Relaxed surfaces of Ir3Si (I4/mcm)

Miller indices refer to the conventional cell with roughly a = 5.2 Å, c = 8.0 Å. A slab's termination, or an adsorbate's site, needn't be the most stable one. Unless it was free, the lattice is the bulk crystal's, which may come from another functional.

A (001) slab with IrSi3 beyond the crystal's formula (Ir40Si16), relaxed in r2SCAN:
56
Lattice="7.4163 0 0 0 7.4163 0 0 0 26.2869" pbc="T T F"
Si 5.635 1.642 7.057
Ir 7.105 3.471 7.144
Si 5.764 5.481 7.113
Ir 3.503 0.348 7.168
Si 1.894 2.147 7.247
Ir 4.022 3.43 7.17
Si 2.016 5.838 7.177
Ir 7.397 7.279 7.182
Ir 1.86 4.167 8.898
Ir 4.179 5.57 8.922
Ir 5.539 0.442 9.12
Ir 0.457 1.815 9.176
Ir 6.937 5.503 9.206
Ir 3.218 1.857 9.345
Ir 5.556 3.182 9.337
Ir 1.836 6.936 9.269
Ir 0.07 3.716 11.143
Ir 3.672 3.769 11.147
Si 1.852 5.42 11.126
Si 5.443 5.562 11.091
Ir 3.743 7.345 11.146
Si 5.545 1.694 11.182
Si 1.739 1.878 11.208
Ir 7.374 7.391 11.154
Ir 1.867 0.49 13.13
Ir 4.203 1.855 13.143
Ir 6.94 1.856 13.127
Ir 5.585 4.196 13.083
Ir 0.495 5.562 13.144
Ir 1.877 3.221 13.205
Ir 3.231 5.56 13.159
Ir 5.575 6.926 13.157
Ir 3.665 0.025 15.133
Ir 0.034 0.072 15.141
Ir 7.379 3.648 15.14
Ir 3.778 3.701 15.144
Si 5.446 5.539 15.079
Si 1.837 5.721 15.106
Si 1.734 1.855 15.196
Si 5.56 1.995 15.16
Ir 6.926 5.559 16.942
Ir 5.544 0.48 17.018
Ir 1.848 4.234 16.951
Ir 3.229 1.914 17.08
Ir 4.165 5.602 17.112
Ir 1.832 6.974 17.166
Ir 0.471 1.846 17.366
Ir 5.568 3.25 17.386
Si 5.604 5.269 19.041
Ir 3.69 0.138 19.105
Si 5.728 1.58 19.11
Ir 3.398 3.943 19.143
Ir 0.311 3.987 19.117
Ir 7.213 7.069 19.118
Si 2.056 1.934 19.173
Si 1.928 5.772 19.228
